Relaxed structures from a DFT study of an O vacancy in a stack of amorphous HfO2 between Ti3AlC(001) electrodes

They can include metastable forms and reference structures, such as a clean host or a free molecule. Learned potentials proposed many of the starting structures, and made any amorphous part.

A periodic cell (Al24C16Hf63O126Ti56, net moment 2.1 μB), relaxed in HSE06:
285
Lattice="11.7866 0 0 0 11.7866 0 0.6227 -0.4848 26.7096" pbc="T T T"
Ti 7.245 2.31 0.022
Al 1.481 5.113 0.027
Ti 1.836 8.11 0.024
Al 4.337 2.109 0.102
Al 10.163 2.449 0.051
Al 1.624 10.88 0.131
Al 7.43 11.076 0.058
Al 4.559 7.994 0.205
Al 7.406 5.142 0.257
Ti 0.043 6.669 1.817
Ti 8.95 9.576 1.764
Ti 5.922 0.724 1.941
Ti 0.053 3.713 1.942
Ti 2.968 3.668 1.893
Ti 8.92 0.801 1.955
C 1.525 2.194 2.017
C 4.472 5.122 2.047
C 10.362 5.189 1.964
Ti 2.966 6.557 2.035
Ti 8.956 6.699 1.95
C 7.46 8.113 1.986
Ti 0.09 9.607 1.992
Ti 5.985 9.579 2.016
C 4.462 11.009 2.014
C 10.369 11.063 2.014
Ti 2.966 0.676 2.089
C 7.409 2.212 2.105
Ti 5.919 3.634 2.128
Ti 8.882 3.719 2.134
C 1.528 8.084 2.092
Ti 11.823 0.754 2.214
Ti 5.98 6.611 2.22
Ti 3.053 9.493 2.203
Al 10.381 8.128 4.045
Ti 7.524 8.255 4.05
Al 4.468 2.173 4.109
Al 10.345 2.238 4.107
Ti 1.571 2.342 4.077
Ti 4.335 5.046 4.112
Al 1.511 5.127 4.092
Al 7.463 5.127 4.098
Ti 10.518 5.244 4.057
Ti 1.425 7.927 4.125
Al 4.491 8.072 4.1
Al 1.51 11.032 4.107
Ti 10.22 11.011 4.089
Ti 4.611 11.083 4.103
Al 7.424 11.061 4.098
Ti 7.393 2.067 4.151
Ti 5.96 6.606 5.942
Ti 8.919 6.657 6.024
Ti 3.027 9.534 6.013
Ti 2.996 0.728 6.114
Ti 11.77 0.809 6.075
C 1.524 2.21 6.101
Ti 5.939 3.644 6.148
Ti 8.94 3.636 6.145
C 10.375 5.181 6.109
C 7.41 8.111 6.098
Ti 11.811 9.567 6.102
C 10.355 11.075 6.148
C 7.399 2.197 6.209
C 4.482 5.129 6.188
Ti 2.97 6.555 6.181
C 1.535 8.102 6.183
Ti 5.962 9.603 6.248
C 4.447 11.019 6.185
Ti 5.917 0.715 6.326
Ti 3.07 3.595 6.333
Ti 11.868 3.719 6.303
Ti 8.841 9.633 6.3
Ti 8.85 0.728 6.379
Ti 11.869 6.62 6.364
Al 7.44 5.226 7.902
Al 4.56 7.918 7.942
Al 1.466 11.092 7.923
Al 10.289 8.099 8.018
Ti 1.507 2.098 8.14
Al 1.675 5.126 8.071
Al 4.415 2.009 8.195
Al 10.382 2.255 8.193
Ti 10.169 5.23 8.161
Ti 7.406 7.917 8.159
Ti 1.776 8.482 8.182
Al 7.308 11.1 8.22
Ti 7.391 2.434 8.279
Ti 4.826 5.048 8.271
Ti 4.197 10.9 8.309
Ti 10.373 10.957 8.26
O 4.085 1.124 9.916
O 1.625 5.316 9.891
Hf 11.912 6.923 9.912
O 6.698 11.199 9.941
O 10.547 2.606 10.045
O 10.654 5.311 10.046
O 1.289 2.277 10.063
O 4.173 10.069 10.126
Hf 3.373 6.599 10.167
O 7.394 8.092 10.203
O 10.192 10.781 10.226
O 7.309 2.425 10.267
O 4.709 4.969 10.565
O 1.845 8.074 10.567
Hf 6.544 6.158 10.741
Hf 9.316 8.958 10.743
Hf 11.232 0.678 10.848
Hf 12.037 3.964 10.83
O 1.34 -0.186 10.911
Hf 5.939 1.03 10.991
Hf 5.929 9.535 11.027
O 4.991 7.53 11.14
Hf 2.469 9.969 11.172
Hf 2.667 1.582 11.428
O 8.253 5.233 11.4
O 10.904 7.919 11.389
Hf 8.691 3.15 11.646
O 9.525 1.328 11.818
O 0.373 5.876 11.951
O 8.091 10.086 12.004
O 4.499 2.445 12.073
O 2.105 3.609 12.118
O 5.385 11.179 12.144
O 10.544 3.974 12.34
Hf 10.042 6.064 12.427
O 8.714 7.643 12.474
O 0.806 1.6 12.587
Hf 4.053 4.353 12.564
O 3.059 6.339 12.552
O 2.952 -0.072 12.719
O 7.133 1.073 12.651
O 3.66 9.193 12.724
O 10.977 11.402 12.678
O 1.11 9.533 12.814
O 6.167 8.699 12.885
Hf 8.946 -0.147 13.021
O 5.697 5.634 12.992
Hf 1.115 7.503 12.954
O 7.581 3.479 13.271
Hf 4.616 7.53 13.449
Hf 1.006 11.461 13.536
Hf 7.867 8.739 13.896
O 11.187 7.041 13.973
Hf 4.566 10.832 13.959
Hf 1.076 3.079 14.061
O 9.532 9.949 14.249
O 9.136 5.559 14.338
Hf 6.793 1.88 14.499
O 3.014 4.015 14.466
O 6.845 10.602 14.546
O 8.716 1.035 14.622
Hf 7.043 5.019 14.567
O 4.856 0.965 14.741
O 2.042 7.587 14.749
O 11.259 2.318 14.79
O 5.494 3.496 14.804
O 6.871 7.222 14.892
O 2.087 1.581 15.019
O 4.65 8.987 15.116
O 2.732 10.729 15.205
O 0.73 4.934 15.255
O 4.318 6.555 15.354
O 12.006 11.109 15.362
Hf 10.677 5.901 15.648
Hf 3.861 2.548 15.766
O 7.99 3.227 15.766
Hf 2.574 5.675 15.869
Hf 10.58 9.803 15.94
Hf 9.825 1.996 16.028
Hf 2.847 8.871 16.105
O 8.607 8.982 16.361
Hf 7.564 10.836 16.413
O 9.567 -0.277 16.544
O 6.794 0.92 16.472
O 10.254 4.022 16.592
O 6.685 5.313 16.6
O 11.146 7.854 16.625
Hf 5.821 7.491 16.68
Hf 1.693 0.067 16.813
O 3.486 4.318 16.987
O 9.23 6.288 17.053
O 6.176 9.651 17.229
O 2.035 7.09 17.334
O 1.412 9.809 17.295
O 11.531 1.042 17.377
O 2.263 2.037 17.449
Hf 8.412 4.457 17.395
O 4.922 2.373 17.62
O 3.674 -0.205 17.694
O 3.998 8.672 17.837
O 8.974 1.921 18.006
O 4.78 6.348 17.978
Hf 9.126 8.006 18.142
O 10.463 9.767 18.137
O 7.149 7.401 18.297
Hf 6.911 1.504 18.366
Hf 5.005 4.386 18.445
Hf 0.493 8.355 18.4
O 7.869 11.428 18.482
Hf 9.902 0.026 18.59
Hf 0.58 2.399 18.73
O 6.993 3.55 18.686
Hf 4.964 10.32 18.72
Hf 3.531 1.44 19.062
O 11.808 4.261 19.106
O 1.657 0.292 19.158
O 8.952 4.961 19.313
Hf 3.355 7.11 19.26
O 10.744 7.249 19.39
O 5.454 0.497 19.504
O 10.875 1.533 19.832
O 3.542 5.182 19.813
O 1.508 7.436 19.875
O 2.061 2.729 20.017
O 8.521 8.552 20.024
O 4.806 2.974 20.124
O 6.087 5.339 20.148
O 0.484 9.677 20.081
Hf 10.684 5.321 20.234
O 6.224 9.579 20.203
Hf 6.755 7.379 20.31
O 3.598 9.983 20.276
O 9.349 -0.363 20.656
O 7.669 1.935 20.734
Hf 7.659 4.092 20.679
O 4.705 7.623 20.688
Hf 1.868 10.967 20.953
O 3.461 0.874 21.134
Hf 9.634 1.536 21.343
O 9.681 3.681 21.442
O 8.069 6.111 21.445
Hf 8.05 9.998 21.398
Hf 11.623 8.33 21.504
Hf 5.371 1.509 21.596
Hf 4.54 4.778 21.576
O 0.852 0.726 21.837
O 11.324 6.211 21.907
Hf 4.838 9.458 21.928
Hf 1.93 2.427 21.988
O 6.19 11.301 22.096
O 6.281 3.474 22.233
O 6.872 8.386 22.276
O 9.841 8.882 22.305
O 3.735 3.136 22.528
O 0.6 3.828 22.621
O 1.363 7.693 22.576
O 0.668 10.089 22.617
O 3.077 5.636 22.666
O 3.209 10.541 22.764
O 5.68 6.025 22.852
O 10.528 1.665 23.096
Hf 7.528 6.611 23.324
O 8.349 10.673 23.325
Hf 1.134 5.806 23.428
O 4.034 8.259 23.369
Hf 10.429 3.807 23.574
O 5.11 1.307 23.657
O 8.428 4.632 23.674
Hf 12.101 0.206 23.798
O 2.185 1.52 23.907
Hf 2.084 8.999 23.919
Hf 6.871 -0.101 24.212
Hf 6.86 3.534 24.305
Hf 4.179 6.451 24.306
Hf 9.694 9.268 24.336
Hf 3.662 -0.012 24.625
O 7.679 1.752 24.6
O 11.304 5.306 24.595
O 5.278 10.52 24.618
Hf 3.548 2.999 24.737
O 4.993 4.432 24.672
O 8.444 7.684 24.71
O 10.703 10.941 24.698
O 2.213 7.078 24.812
O 11.387 8.266 24.787
O 2.221 4.511 24.889
O 1.767 10.856 24.921
O 10.356 3.103 25.385
O 11.967 1.032 25.697
Ti 10.939 4.681 26.562
Ti 7.909 7.488 26.616
Al 11.226 7.768 26.555
Ti 5.186 10.309 26.646
Ti 1.806 1.543 26.69
Ti 5.384 4.738 26.7
Ti 11.16 10.993 26.682

A periodic cell (Al24C16Hf63O125Ti56, net moment 2.1 μB), relaxed in HSE06:
284
Lattice="11.7866 0 0 0 11.7866 0 0.6227 -0.4848 26.7096" pbc="T T T"
Ti 7.242 2.311 0.023
Al 1.477 5.114 0.032
Ti 1.832 8.11 0.025
Al 4.329 2.107 0.103
Al 10.161 2.448 0.053
Al 1.619 10.882 0.128
Al 7.429 11.08 0.06
Al 4.554 7.996 0.211
Al 7.402 5.144 0.258
Ti 11.824 6.671 1.819
Ti 8.945 9.579 1.768
Ti 5.918 0.727 1.943
Ti 0.046 3.715 1.946
Ti 2.963 3.669 1.896
Ti 8.914 0.805 1.959
C 1.519 2.197 2.022
C 10.356 5.191 1.968
Ti 2.961 6.56 2.039
Ti 8.952 6.703 1.95
C 7.454 8.115 1.989
Ti 0.085 9.61 1.993
Ti 5.981 9.582 2.019
C 4.456 11.012 2.016
C 10.364 11.066 2.019
Ti 2.96 0.679 2.092
C 7.403 2.215 2.109
Ti 5.912 3.636 2.128
Ti 8.875 3.723 2.136
C 4.466 5.125 2.05
C 1.522 8.087 2.094
Ti 11.816 0.758 2.218
Ti 5.976 6.612 2.223
Ti 3.047 9.497 2.205
Al 10.374 8.132 4.048
Al 4.463 2.177 4.113
Al 10.336 2.244 4.111
Ti 1.566 2.346 4.082
Ti 4.329 5.047 4.116
Al 1.504 5.131 4.096
Al 7.457 5.13 4.102
Ti 10.51 5.25 4.062
Ti 1.418 7.932 4.127
Al 4.486 8.077 4.103
Ti 7.519 8.259 4.055
Al 1.502 11.036 4.109
Ti 10.211 11.016 4.096
Ti 4.606 11.089 4.104
Al 7.417 11.065 4.103
Ti 7.383 2.07 4.156
Ti 5.954 6.61 5.948
Ti 8.912 6.665 6.032
Ti 3.017 9.541 6.014
Ti 2.989 0.736 6.117
Ti 11.761 0.815 6.077
C 1.515 2.216 6.106
C 10.367 5.188 6.115
C 7.403 8.116 6.104
Ti 11.8 9.572 6.104
C 7.394 2.202 6.215
Ti 5.931 3.646 6.155
Ti 8.931 3.643 6.15
C 4.476 5.133 6.192
Ti 2.963 6.561 6.181
C 1.526 8.108 6.185
C 4.44 11.024 6.181
C 10.347 11.08 6.159
Ti 5.914 0.715 6.339
Ti 3.061 3.602 6.337
Ti 11.859 3.725 6.308
Ti 5.953 9.608 6.256
Ti 8.829 9.642 6.307
Ti 8.844 0.734 6.384
Ti 11.861 6.626 6.367
Al 7.434 5.233 7.911
Al 4.551 7.922 7.945
Al 1.447 11.1 7.926
Al 10.278 8.116 8.022
Ti 1.497 2.103 8.145
Al 1.667 5.137 8.073
Al 4.41 2.014 8.202
Al 10.373 2.264 8.2
Ti 10.165 5.24 8.169
Ti 7.395 7.927 8.169
Ti 1.771 8.489 8.184
Al 7.305 11.1 8.236
Ti 7.389 2.441 8.284
Ti 4.819 5.053 8.274
Ti 4.168 10.904 8.293
Ti 10.358 10.971 8.275
O 4.091 1.132 9.919
O 1.621 5.33 9.893
Hf 11.909 6.944 9.918
O 6.775 11.164 9.989
O 1.279 2.283 10.069
O 10.531 2.629 10.06
O 10.647 5.333 10.058
O 4.155 10.096 10.106
Hf 3.37 6.601 10.172
O 7.395 8.125 10.216
O 7.324 2.421 10.271
O 10.125 10.826 10.254
O 4.707 4.971 10.56
O 1.849 8.082 10.568
Hf 6.546 6.159 10.733
Hf 0.256 3.982 10.834
Hf 9.297 8.989 10.775
O 1.333 -0.181 10.914
Hf 11.228 0.696 10.858
Hf 5.956 1.015 10.98
Hf 5.888 9.519 11.017
O 4.993 7.518 11.145
Hf 2.464 9.976 11.173
Hf 2.671 1.588 11.427
O 8.255 5.257 11.414
O 10.909 7.945 11.393
Hf 8.726 3.167 11.622
O 9.536 1.346 11.853
O 0.381 5.896 11.947
O 4.5 2.446 12.076
O 2.105 3.616 12.117
O 5.378 11.173 12.13
O 10.562 3.999 12.349
Hf 10.049 6.093 12.416
O 8.725 7.69 12.457
O 7.138 1.022 12.644
O 0.809 1.605 12.588
Hf 4.056 4.355 12.566
O 3.071 6.35 12.572
O 2.955 -0.07 12.715
O 3.692 9.19 12.701
O 10.985 11.396 12.675
O 1.13 9.538 12.822
O 6.213 8.712 12.855
Hf 8.956 -0.178 13.006
O 5.704 5.622 12.983
Hf 1.129 7.51 12.962
O 7.596 3.454 13.249
Hf 4.668 7.535 13.45
Hf 1.011 11.47 13.539
Hf 7.897 8.753 13.906
Hf 4.569 10.837 13.95
O 11.185 7.049 13.971
Hf 1.078 3.082 14.061
O 9.129 5.579 14.327
O 9.554 9.964 14.251
Hf 6.806 1.862 14.478
O 3.019 4.018 14.466
Hf 7.056 5.006 14.544
O 6.864 10.604 14.529
O 8.721 0.999 14.615
O 4.864 0.962 14.733
O 11.267 2.306 14.788
O 5.505 3.487 14.791
O 2.01 7.593 14.772
O 6.815 7.213 14.852
O 2.097 1.583 15.013
O 4.659 9.002 15.095
O 0.729 4.933 15.249
O 2.739 10.727 15.203
O 4.294 6.586 15.367
O 12.016 11.11 15.364
Hf 10.677 5.902 15.641
O 8 3.214 15.747
Hf 3.874 2.547 15.757
Hf 2.57 5.674 15.872
Hf 10.597 9.8 15.942
Hf 9.826 1.983 16.016
Hf 2.864 8.864 16.097
O 8.614 8.969 16.341
Hf 7.575 10.835 16.402
O 9.577 -0.284 16.545
O 6.797 0.915 16.464
O 10.255 4.017 16.574
O 6.706 5.318 16.573
O 11.151 7.846 16.628
Hf 5.832 7.478 16.676
Hf 1.701 0.058 16.812
O 3.49 4.314 16.984
O 9.238 6.281 17.052
O 6.19 9.646 17.218
O 2.043 7.08 17.347
O 1.423 9.798 17.29
O 11.537 1.035 17.378
O 2.268 2.028 17.447
Hf 8.417 4.448 17.383
O 4.923 2.366 17.617
O 3.682 -0.214 17.691
O 4.015 8.661 17.83
O 8.978 1.919 17.997
O 4.797 6.335 17.981
Hf 9.136 8.001 18.135
O 10.467 9.761 18.134
O 7.161 7.393 18.292
Hf 6.915 1.499 18.357
Hf 0.504 8.347 18.4
Hf 4.999 4.374 18.452
O 7.874 11.424 18.474
Hf 9.908 0.023 18.587
Hf 0.585 2.393 18.725
O 6.992 3.547 18.675
Hf 4.978 10.312 18.711
Hf 3.535 1.429 19.059
O 11.812 4.256 19.1
O 1.664 0.282 19.156
O 8.957 4.946 19.305
Hf 3.363 7.103 19.256
O 10.751 7.242 19.387
O 5.461 0.491 19.5
O 10.879 1.53 19.83
O 3.544 5.176 19.817
O 1.519 7.435 19.881
O 2.065 2.721 20.013
O 8.53 8.546 20.019
O 4.809 2.966 20.124
O 0.488 9.671 20.081
O 6.09 5.33 20.151
Hf 10.687 5.315 20.23
O 6.233 9.572 20.196
Hf 6.763 7.373 20.304
O 3.607 9.978 20.269
O 9.353 -0.368 20.652
O 7.673 1.931 20.728
Hf 7.664 4.085 20.671
O 4.714 7.617 20.685
Hf 1.875 10.96 20.951
O 3.466 0.868 21.132
Hf 9.638 1.531 21.341
O 9.685 3.675 21.441
O 8.078 6.105 21.438
Hf 8.058 9.99 21.395
Hf 11.628 8.323 21.503
Hf 5.377 1.5 21.592
Hf 4.546 4.773 21.58
O 0.857 0.718 21.836
O 11.33 6.205 21.903
Hf 4.846 9.453 21.919
Hf 1.933 2.421 21.984
O 6.194 11.291 22.092
O 6.286 3.467 22.232
O 6.88 8.379 22.27
O 9.845 8.877 22.304
O 3.736 3.133 22.529
O 0.606 3.822 22.62
O 1.366 7.688 22.581
O 0.675 10.082 22.618
O 3.084 5.633 22.672
O 3.216 10.535 22.76
O 5.69 6.017 22.856
O 10.533 1.659 23.095
Hf 7.537 6.606 23.319
O 8.353 10.672 23.323
Hf 1.137 5.801 23.43
O 4.044 8.256 23.366
Hf 10.433 3.801 23.573
O 5.114 1.297 23.651
O 8.434 4.629 23.672
Hf 12.107 0.2 23.799
O 2.188 1.516 23.905
Hf 2.096 8.997 23.915
Hf 6.874 -0.103 24.21
Hf 6.862 3.539 24.305
Hf 4.187 6.452 24.308
Hf 9.695 9.264 24.337
Hf 3.668 -0.011 24.625
O 7.675 1.752 24.603
O 11.305 5.301 24.593
O 5.283 10.518 24.622
Hf 3.541 3 24.738
O 4.992 4.427 24.674
O 8.438 7.685 24.71
O 10.71 10.934 24.699
O 2.22 7.076 24.812
O 11.378 8.255 24.791
O 2.214 4.507 24.894
O 1.776 10.851 24.921
O 10.356 3.099 25.385
O 11.967 1.03 25.697
Ti 10.935 4.679 26.564
Ti 7.903 7.488 26.617
Al 11.219 7.766 26.559
Ti 5.186 10.31 26.648
Ti 1.801 1.544 26.695
Ti 5.379 4.742 26.703
Ti 11.153 10.995 26.686

A periodic cell (Al24C16Hf63O125Ti56, net moment 2 μB), relaxed in HSE06:
284
Lattice="11.7866 0 0 0 11.7866 0 0.6227 -0.4848 26.7096" pbc="T T T"
Ti 7.245 2.316 0.022
Al 1.478 5.113 0.03
Ti 1.833 8.11 0.024
Al 4.333 2.111 0.102
Al 10.163 2.447 0.052
Al 1.621 10.879 0.128
Al 7.43 11.078 0.056
Al 4.554 7.993 0.211
Al 7.402 5.143 0.258
Ti 11.826 6.668 1.818
Ti 8.944 9.578 1.767
Ti 5.918 0.723 1.939
Ti 0.046 3.712 1.945
Ti 2.963 3.668 1.894
Ti 8.953 6.702 1.95
Ti 8.916 0.803 1.958
C 1.52 2.194 2.021
C 4.467 5.123 2.049
C 10.356 5.19 1.967
Ti 2.962 6.558 2.039
C 7.455 8.113 1.989
Ti 0.085 9.607 1.991
Ti 5.982 9.579 2.017
C 4.457 11.009 2.014
C 10.365 11.064 2.017
Ti 2.962 0.677 2.089
C 7.403 2.212 2.106
Ti 5.913 3.633 2.128
Ti 8.875 3.721 2.134
C 1.523 8.085 2.092
Ti 11.816 0.756 2.217
Ti 5.978 6.61 2.222
Ti 3.048 9.495 2.205
Al 10.375 8.13 4.048
Al 4.464 2.173 4.111
Al 10.337 2.241 4.11
Ti 1.567 2.345 4.08
Ti 4.33 5.043 4.115
Al 1.505 5.129 4.095
Al 7.458 5.128 4.101
Ti 10.511 5.248 4.062
Ti 1.418 7.93 4.125
Al 4.488 8.074 4.101
Ti 7.521 8.258 4.054
Al 1.503 11.034 4.107
Ti 10.212 11.012 4.094
Ti 4.608 11.087 4.102
Al 7.418 11.063 4.101
Ti 7.383 2.068 4.154
Ti 5.955 6.608 5.947
Ti 8.913 6.662 6.032
Ti 3.018 9.538 6.011
Ti 2.99 0.732 6.115
Ti 11.762 0.812 6.074
C 1.516 2.213 6.105
Ti 8.932 3.641 6.149
C 10.368 5.185 6.115
C 7.405 8.113 6.104
Ti 11.801 9.569 6.103
C 7.395 2.199 6.213
Ti 5.931 3.643 6.155
C 4.477 5.13 6.191
Ti 2.965 6.558 6.177
C 1.527 8.105 6.184
C 4.441 11.021 6.179
C 10.348 11.077 6.157
Ti 5.916 0.712 6.338
Ti 3.062 3.598 6.336
Ti 11.86 3.722 6.306
Ti 5.955 9.605 6.256
Ti 8.83 9.639 6.306
Ti 8.845 0.732 6.38
Ti 11.862 6.624 6.367
Al 7.436 5.23 7.91
Al 4.552 7.917 7.945
Al 1.448 11.096 7.925
Al 10.28 8.114 8.022
Ti 1.498 2.098 8.143
Al 1.669 5.134 8.07
Al 4.411 2.011 8.201
Al 10.375 2.261 8.199
Ti 10.166 5.237 8.168
Ti 7.397 7.925 8.169
Ti 1.775 8.486 8.182
Al 7.307 11.099 8.235
Ti 7.392 2.439 8.282
Ti 4.822 5.05 8.274
Ti 4.169 10.898 8.289
Ti 10.359 10.972 8.273
O 4.092 1.139 9.918
O 1.623 5.327 9.89
Hf 11.912 6.941 9.917
O 6.78 11.165 9.989
O 1.282 2.282 10.068
O 10.534 2.63 10.059
O 10.652 5.331 10.057
O 4.156 10.098 10.103
Hf 3.374 6.593 10.176
O 7.396 8.125 10.214
O 10.128 10.825 10.249
O 7.326 2.422 10.27
O 4.712 4.97 10.567
O 1.853 8.078 10.566
Hf 6.545 6.158 10.738
Hf 0.262 3.98 10.835
Hf 9.299 8.989 10.773
O 1.332 -0.183 10.919
Hf 11.228 0.696 10.855
Hf 5.958 1.015 10.977
Hf 5.891 9.52 11.014
O 4.993 7.52 11.142
Hf 2.465 9.975 11.169
Hf 2.674 1.59 11.428
O 8.261 5.259 11.41
O 10.91 7.942 11.389
Hf 8.731 3.169 11.616
O 9.534 1.345 11.848
O 0.386 5.896 11.946
O 4.506 2.442 12.078
O 2.115 3.613 12.118
O 5.378 11.173 12.127
O 10.568 3.998 12.35
Hf 10.052 6.095 12.413
O 8.727 7.692 12.455
O 7.136 1.02 12.643
O 0.805 1.608 12.585
Hf 4.072 4.344 12.588
O 3.078 6.346 12.576
O 2.955 -0.067 12.715
O 3.691 9.19 12.7
O 10.982 11.396 12.672
O 1.13 9.537 12.818
O 6.214 8.714 12.851
Hf 8.954 -0.177 13.003
O 5.716 5.629 12.973
Hf 1.133 7.509 12.961
O 7.6 3.454 13.242
Hf 4.671 7.535 13.449
Hf 1.008 11.469 13.531
Hf 7.897 8.754 13.903
Hf 4.567 10.838 13.947
O 11.186 7.05 13.968
Hf 1.073 3.083 14.059
O 9.553 9.967 14.249
O 9.128 5.582 14.323
Hf 6.803 1.866 14.47
O 3.01 4.018 14.469
Hf 7.061 5.009 14.538
O 6.863 10.604 14.526
O 8.718 1.003 14.611
O 4.862 0.966 14.732
O 11.265 2.305 14.79
O 5.49 3.497 14.756
O 6.812 7.215 14.847
O 2.008 7.594 14.773
O 2.094 1.584 15.011
O 4.658 9.002 15.094
O 2.739 10.729 15.202
O 0.725 4.935 15.25
O 4.293 6.582 15.362
O 12.015 11.112 15.358
Hf 10.676 5.905 15.638
O 7.989 3.218 15.743
Hf 3.867 2.547 15.755
Hf 2.567 5.677 15.872
Hf 10.597 9.803 15.94
Hf 9.821 1.985 16.013
Hf 2.862 8.867 16.096
O 8.613 8.971 16.338
Hf 7.573 10.836 16.399
O 9.575 -0.282 16.542
O 6.796 0.917 16.459
O 10.247 4.019 16.568
O 6.704 5.321 16.565
O 11.149 7.848 16.626
Hf 5.83 7.476 16.672
Hf 1.699 0.06 16.806
O 3.488 4.315 16.982
O 9.236 6.283 17.05
O 6.188 9.647 17.215
O 2.041 7.083 17.347
O 1.419 9.8 17.287
O 11.535 1.036 17.375
O 2.267 2.028 17.445
Hf 8.412 4.452 17.379
O 4.922 2.368 17.611
O 3.68 -0.215 17.689
O 4.013 8.662 17.829
O 8.975 1.922 17.993
O 4.794 6.334 17.979
Hf 9.134 8.003 18.132
O 10.465 9.764 18.132
O 7.159 7.393 18.29
Hf 6.912 1.5 18.351
Hf 0.503 8.348 18.398
Hf 4.995 4.373 18.452
O 7.872 11.427 18.47
Hf 9.905 0.024 18.584
Hf 0.584 2.392 18.724
O 6.989 3.549 18.671
Hf 4.977 10.313 18.708
Hf 3.534 1.427 19.057
O 11.808 4.254 19.097
O 1.663 0.284 19.155
O 8.954 4.948 19.301
Hf 3.361 7.105 19.254
O 10.75 7.242 19.384
O 5.46 0.492 19.496
O 10.876 1.53 19.828
O 3.542 5.177 19.817
O 1.518 7.437 19.881
O 2.064 2.723 20.011
O 8.528 8.547 20.016
O 4.807 2.967 20.121
O 6.088 5.332 20.148
O 0.487 9.672 20.078
Hf 10.684 5.315 20.226
O 6.232 9.574 20.195
Hf 6.762 7.373 20.302
O 3.606 9.979 20.268
O 9.35 -0.367 20.649
O 7.67 1.932 20.727
Hf 7.662 4.086 20.667
O 4.713 7.618 20.682
Hf 1.873 10.961 20.949
O 3.466 0.869 21.13
Hf 9.635 1.532 21.339
O 9.683 3.676 21.439
O 8.077 6.104 21.436
Hf 8.056 9.991 21.393
Hf 11.629 8.323 21.501
Hf 5.376 1.502 21.591
Hf 4.545 4.775 21.579
O 0.856 0.72 21.834
O 11.33 6.204 21.899
Hf 4.844 9.454 21.917
Hf 1.934 2.421 21.982
O 6.192 11.292 22.091
O 6.284 3.47 22.229
O 6.88 8.38 22.268
O 9.845 8.875 22.303
O 3.735 3.134 22.527
O 0.606 3.823 22.619
O 1.363 7.688 22.582
O 0.675 10.082 22.615
O 3.084 5.634 22.671
O 3.217 10.537 22.759
O 5.688 6.02 22.853
O 10.531 1.659 23.092
Hf 7.537 6.606 23.317
O 8.354 10.675 23.319
Hf 1.136 5.8 23.429
O 4.043 8.258 23.363
Hf 10.432 3.802 23.571
O 5.115 1.301 23.65
O 8.432 4.63 23.672
Hf 12.106 0.201 23.797
O 2.188 1.516 23.902
Hf 2.096 8.998 23.913
Hf 6.877 -0.103 24.209
Hf 6.859 3.537 24.302
Hf 4.187 6.454 24.306
Hf 9.695 9.263 24.334
Hf 3.666 -0.01 24.623
O 7.676 1.753 24.602
O 11.303 5.302 24.591
O 5.283 10.522 24.623
Hf 3.543 2.999 24.736
O 4.991 4.431 24.672
O 8.439 7.683 24.709
O 10.71 10.933 24.696
O 2.221 7.076 24.812
O 11.376 8.254 24.792
O 2.214 4.505 24.892
O 1.775 10.854 24.916
O 10.357 3.098 25.382
O 11.967 1.028 25.696
Ti 10.935 4.677 26.563
Ti 7.904 7.487 26.616
Al 11.217 7.762 26.559
Ti 5.184 10.305 26.646
Ti 1.802 1.542 26.694
Ti 5.38 4.738 26.701
Ti 11.155 10.994 26.684
